Relaxed structures: amorphous Co50Fe26B15Zr9

A learned potential made each cell by melting and quenching, and DFT then relaxed it at 0 K.

A cell of the glass, with its volume free (B15Co49Fe26Zr9), relaxed in r2SCAN:
99
Lattice="10.4097 0 0 0 10.4097 0 0 0 10.4097" pbc="T T T"
Zr 0.455 0.396 0.162
Co 6.123 4.772 0.204
B 8.551 2.036 0.41
Co 3.538 0.337 0.487
Co 2.795 2.755 0.628
Co 7.639 6.418 0.627
Fe 3.907 5.147 0.742
B 2.236 9.173 0.671
B 5.186 9.419 0.837
Co 10.285 2.907 0.894
Co 1.642 4.848 1.013
Co 9.817 5.476 1.15
Fe 2.271 7.146 1.254
Fe 5.255 7.195 1.294
Fe 5.053 3.087 1.405
Zr 9.775 8.158 1.403
Co 5.958 0.885 1.634
Fe 8.562 0.651 2.023
B 2.141 10.319 1.978
Co 6.661 9.048 2.211
Zr 7.984 3.654 2.259
Co 3.838 9.057 2.29
Fe 3.829 1.377 2.55
Co 1.583 1.867 2.47
Fe 5.603 4.955 2.737
Co 3.038 3.949 2.825
B 9.954 1.911 2.873
Co 0.31 10.31 2.935
B 9.691 5.796 3.037
Fe 3.753 6.536 3
Fe 0.443 3.846 3.053
Co 1.269 6.006 3.3
Zr 7.47 6.704 3.254
Co 1.659 8.29 3.333
B 5.201 8.024 3.411
Co 8.649 9.118 3.729
Co 7.04 0.559 3.821
Co 5.65 2.645 3.794
B 9.228 0.593 4.038
Fe 2.448 10.393 4.014
Co 9.906 7.378 4.349
Fe 4.837 0.091 4.439
Co 8.42 2.375 4.367
Co 4.303 4.612 4.649
Fe 3.306 2.289 4.727
B 2.805 6.087 4.705
Co 6.414 8.784 4.803
Co 5.372 6.586 4.991
Fe 3.568 8.26 4.956
Zr 0.62 1.87 5.147
Co 1.848 4.339 5.217
Co 6.884 4.273 5.178
Co 0.459 9.519 5.217
Zr 9.587 4.934 5.269
Co 1.468 7.221 5.732
Co 6.512 1.646 5.948
Co 7.563 7.005 5.852
B 4.457 1.249 6.177
Fe 2.717 0.021 6.335
Zr 8.473 9.982 6.28
Co 4.949 3.33 6.387
Co 8.745 2.637 6.613
Fe 9.616 7.426 6.795
Zr 3.617 5.643 7.005
Co 6.218 5.573 7.13
Fe 2.765 2.45 7.151
Co 0.498 3.59 7.288
Zr 5.229 9.185 7.262
Co 0.372 0.936 7.541
Fe 0.785 9.078 7.548
Co 2.875 8.075 7.612
Co 8.742 5.125 7.683
Fe 0.938 6.148 7.837
Fe 6.891 3.464 7.926
Co 7.298 1.019 8.082
Co 4.892 1.579 8.075
Co 7.476 7.526 8.095
B 7.295 9.511 8.53
Co 2.711 10.36 8.686
Fe 9.18 2.258 8.862
Co 4.632 3.832 9.013
B 7.291 5.652 9.028
Co 9.266 9.123 8.954
Fe 2.349 4.21 9.079
B 3.237 1.928 9.217
Co 1.257 2.249 9.157
Fe 5.33 6.573 9.186
Fe 9.372 6.754 9.344
Fe 0.051 4.428 9.446
Co 2.915 6.399 9.45
Co 5.673 0.023 9.638
Co 1.241 8.222 9.675
Co 8.28 4.117 10.03
Co 3.902 8.505 9.955
Co 6.64 2.336 10.094
B 4.693 1.831 10.164
B 0.863 6.308 10.155
Fe 6.844 8.412 10.232
Fe 7.976 0.139 10.291

A cell of the glass, with its volume free (B15Co51Fe26Zr9), relaxed in r2SCAN:
101
Lattice="10.4655 0 0 0 10.4655 0 0 0 10.4655" pbc="T T T"
Fe 0.83 5.165 0.127
Fe 6.383 7.75 0.062
Zr 0.999 2.154 0.334
Fe 7.468 3.819 0.574
B 9.619 4.102 0.756
Co 9.502 0.336 1.228
Zr 5.057 10.185 1.209
Fe 2.614 8.807 1.264
Co 4.318 7.147 1.424
B 8.042 7.25 1.387
Zr 3.248 4.338 1.49
Co 5.91 5.309 1.523
Fe 5.387 2.617 1.641
Zr 0.021 7.778 1.6
Co 7.33 1.265 1.726
B 3.19 1.639 1.775
Co 7.807 9.322 1.93
Co 1.33 0.107 2.028
Co 8.553 5.364 2.068
Co 9.295 2.731 2.157
Co 0.384 4.761 2.384
Co 2.244 6.574 2.375
Co 6.286 7.597 2.467
Co 1.71 2.36 2.927
Co 7.2 3.351 2.949
B 10.432 1.3 2.964
B 5.329 4.162 3.332
Co 9.743 9.827 3.284
Co 3.364 0.251 3.392
Co 8.583 7.453 3.419
Co 4.027 2.654 3.507
Co 4.054 8.354 3.456
Co 1.646 8.809 3.512
Fe 5.803 0.89 3.755
Co 4.379 5.91 3.754
Co 6.927 5.461 3.899
B 9.291 5.514 3.946
Co 2.131 4.67 4.027
Fe 0.037 3.254 4.243
Co 0.549 6.679 4.195
B 2.655 7.039 4.262
Co 7.533 9.368 4.531
Zr 8.464 1.406 4.582
B 2.497 2.78 4.747
Co 6.206 7.491 4.691
Co 6.115 2.976 5.024
Fe 10.176 8.714 5.135
Co 8.388 4.133 5.231
Co 4.859 9.671 5.212
Zr 1.004 0.809 5.289
Co 4.132 4.197 5.441
Co 3.831 1.526 5.629
Fe 8.572 6.833 5.67
Co 2.205 8.453 5.738
Fe 0.08 5.054 5.761
Fe 2.288 5.931 5.999
Fe 4.318 7.268 5.991
B 2.991 10.305 6.058
Fe 6.486 0.66 6.216
Co 2.036 3.498 6.548
B 7.436 2.842 6.596
Zr 6.354 5.359 6.625
Fe 6.606 8.577 6.624
Fe 9.73 2.825 6.858
Co 0.21 7.224 6.874
Zr 9.076 9.594 7.427
Zr 4.982 2.571 7.602
Co 3.899 5.211 7.654
Fe 9.065 5.213 7.671
Fe 3.931 9.51 7.653
Co 1.393 9.56 7.661
Fe 2.488 1.367 7.988
Co 7.994 1.443 7.987
Fe 2.668 7.287 7.997
Co 1.156 5.275 8.143
Co 8.089 7.187 8.119
B 1.091 3.016 8.245
Co 5.413 7.468 8.201
Co 0.107 1.25 8.349
Fe 6.052 10.275 8.34
Co 7.515 3.601 8.601
B 7.144 8.704 8.83
B 4.401 0.5 9.195
Co 9.96 3.771 9.209
Co 2.74 3.857 9.176
Co 0.274 7.434 9.153
Co 6.731 5.643 9.37
B 2.02 8.624 9.499
B 9.363 0.373 9.591
Fe 4.387 6.1 9.803
Co 4.096 8.578 9.816
Fe 6.256 1.769 9.93
Fe 5.226 3.941 9.912
Fe 2.567 0.073 10.007
Co 0.413 9.684 10.048
Co 7.548 10.314 10.132
Fe 8.908 5.956 10.187
Co 8.778 8.423 10.178
Fe 3.8 2.081 10.269
Co 8.74 2.1 10.265
Co 2.307 6.806 10.373

A cell of the glass, with its volume free (B15Co49Fe26Zr9), relaxed in r2SCAN:
99
Lattice="10.3681 0 0 0 10.3681 0 0 0 10.3681" pbc="T T T"
Co 6.191 6.154 0.047
B 2.137 3.592 0.181
Zr 3.455 5.884 0.206
Zr 5.032 8.889 0.257
Co 7.973 10.163 0.393
Co 4.189 3.132 0.476
Co 5.963 1.236 0.556
Fe 6.558 3.782 0.603
Co 2.279 9.567 0.57
Co 10.366 3.457 0.846
B 8.489 4.01 1.135
Co 10.303 0.967 1.226
Co 2.02 1.834 1.26
Co 1.074 5.445 1.501
Co 7.677 7.936 1.532
Co 10.015 9.036 1.484
Co 3.951 0.615 1.703
Fe 1.675 7.742 2.048
Co 5.098 4.701 2.092
Co 7.425 5.617 2.088
Co 5.485 7.132 2.186
Zr 8.115 1.933 2.327
Co 2.726 3.863 2.263
Fe 6.37 9.959 2.297
Fe 5.278 2.336 2.675
Co 9.358 4.508 2.845
Fe 9.814 6.826 2.845
Fe 3.809 8.827 2.827
Fe 1.666 10.309 2.939
Fe 3.4 6.131 2.963
Fe 0.519 2.654 3.063
B 0.274 8.722 3.481
Co 9.783 0.442 3.629
Co 8.587 8.839 3.578
Co 3.048 1.856 3.697
Fe 7.05 3.911 3.801
Co 1.428 5.556 3.945
Fe 4.787 0.21 4.108
B 4.529 7.338 4.111
Co 6.27 8.357 4.072
B 1.959 3.532 4.247
Co 5.73 5.712 4.183
Co 7.237 0.456 4.268
Co 4.073 3.972 4.252
Fe 2.051 7.899 4.423
Co 8.022 6.375 4.51
Fe 5.833 2.155 5.099
Co 8.737 2.165 5.105
Co 2.738 10.209 5.149
Co 0.996 1.772 5.189
B 7.792 8.269 5.34
Co 0.543 9.736 5.338
Zr 9.986 4.495 5.378
Fe 10.046 7.523 5.362
Co 3.594 6.281 5.574
Co 4.365 8.63 5.566
Co 8.731 10.011 5.918
Fe 2.461 4.269 6.002
B 1.441 6.198 6.048
Co 7.533 4.227 6.066
Fe 6.122 6.918 6.144
Fe 3.382 1.91 6.185
Fe 6.307 9.956 6.278
Zr 5.094 4.156 6.762
Co 2.026 8.195 6.815
Fe 7.295 2.021 7.104
Fe 1.525 0.512 7.243
B 5.179 1.437 7.187
B 4.011 7.5 7.2
Co 8.203 7.759 7.166
Co 9.704 1.377 7.293
Co 3.927 10.041 7.297
Co 1.244 2.889 7.354
B 1.074 4.876 7.37
B 8.295 5.744 7.37
Co 10.282 6.428 7.564
Fe 10.297 8.949 7.601
Fe 9.409 3.937 7.871
Co 2.571 6.083 7.872
Co 5.736 8.404 7.907
Co 4.958 6.145 8.339
B 6.954 6.611 8.324
Fe 8.242 9.995 8.263
Co 7.037 4.544 8.538
Co 3.138 3.842 8.647
B 1.969 9.468 8.638
Fe 6.066 0.288 8.737
Co 3.39 8.198 8.947
Fe 5.653 2.559 8.973
Zr 3.326 1.156 9.328
Co 0.826 2.225 9.436
B 5.129 4.453 9.435
Co 0.939 4.777 9.366
Co 7.322 8.18 9.587
Fe 0.194 10.314 9.554
Zr 8.426 2.2 9.658
Zr 1.013 7.485 9.738
B 9.208 8.697 9.899
Zr 8.841 5.944 10.017

A cell of the glass, with its volume free (B15Co51Fe26Zr9), relaxed in r2SCAN:
101
Lattice="10.476 0 0 0 10.476 0 0 0 10.476" pbc="T T T"
B 9.093 0.765 0.039
Fe 4.908 9.478 0.019
Zr 4.599 5.225 0.366
Zr 8.006 3.085 0.509
Co 7.356 6.06 0.529
Fe 7.154 8.408 0.533
B 1.892 6.278 0.592
Co 0.39 10.086 0.625
Fe 9.385 7.511 0.817
Co 2.055 4.302 1.059
Zr 2.349 1.646 1.186
Co 1.141 7.935 1.394
Fe 5.206 2.215 1.467
Co 8.604 9.836 1.554
Co 5.169 7.585 1.656
Co 9.648 1.331 2.048
Co 8.984 5.381 1.956
Fe 0.083 3.488 2.061
Fe 5.932 9.939 2.093
Co 2.959 6.399 2.328
Co 7.255 1.393 2.388
Zr 3.1 9.285 2.465
Fe 7.306 7.502 2.74
Co 0.701 5.766 2.758
Zr 6.59 4.826 2.861
Co 0.447 9.953 2.899
Co 4.039 4.012 2.972
Co 9.764 7.989 3.075
Co 8.6 3.141 3.41
B 1.28 7.811 3.422
Co 2.006 3.012 3.516
B 1.929 0.794 3.636
Co 3.942 1.226 3.65
Fe 7.807 9.649 3.639
Fe 4.736 6.641 3.759
B 6.082 0.523 3.948
Co 9.034 5.98 4.133
Co 10.452 1.367 4.233
Co 6.028 2.631 4.158
Co 5.201 9.066 4.196
Fe 0.05 3.973 4.448
Co 2.838 7.69 4.63
B 8.478 7.807 4.565
Fe 7.964 1.351 4.759
Co 6.647 7.263 5.074
Fe 1.203 9.562 5.117
Co 5.431 4.931 5.198
Co 0.398 7.243 5.225
Co 7.915 4.462 5.285
Zr 2.329 5.258 5.313
Co 9.381 9.367 5.322
Fe 4.033 3.162 5.351
Fe 5.047 0.862 5.771
Fe 3.433 9.565 5.817
Co 6.963 9.886 5.764
B 9.987 5.446 5.877
Zr 1.911 1.744 6.013
Co 9.296 2.671 6.175
Fe 4.515 7.028 6.331
B 5.312 9.024 6.305
Co 8.715 7.034 6.44
B 0.382 4.103 6.591
Co 10.126 0.567 6.695
B 7.99 0.882 6.789
Zr 6.562 2.982 6.913
Co 6.81 5.703 6.922
Co 2.323 7.428 7.175
Co 10.446 8.474 7.347
Co 6.545 8.05 7.452
B 3.641 0.402 7.606
Co 4.188 2.278 7.594
Co 4.334 4.758 7.566
Co 0.425 6.07 7.6
Co 8.359 9.543 7.59
Fe 1.852 9.787 7.644
Fe 2.179 3.832 7.69
Fe 8.895 4.621 7.661
Fe 6.063 0.275 8.019
B 5.473 6.275 8.148
Co 0.068 2.844 8.208
Fe 4.266 8.897 8.237
B 3.865 6.757 8.59
Fe 8.458 1.6 8.652
Co 2.074 1.509 8.83
Fe 8.441 7.08 8.843
Co 0.104 0.229 8.896
Fe 6.913 4.862 9.09
B 6.813 9.098 9.146
Fe 2.299 5.573 9.171
Co 5.871 2.679 9.471
Fe 0.77 7.91 9.483
Co 4.273 0.945 9.601
Co 3.603 3.271 9.676
B 1.622 3.363 9.725
Co 5.662 7.387 9.653
Co 8.941 9.287 9.718
Co 2.43 9.739 9.969
Zr 10.277 5.12 10.116
Co 6.932 0.45 10.399
Co 0.077 2.218 10.449
Co 3.291 7.616 10.436
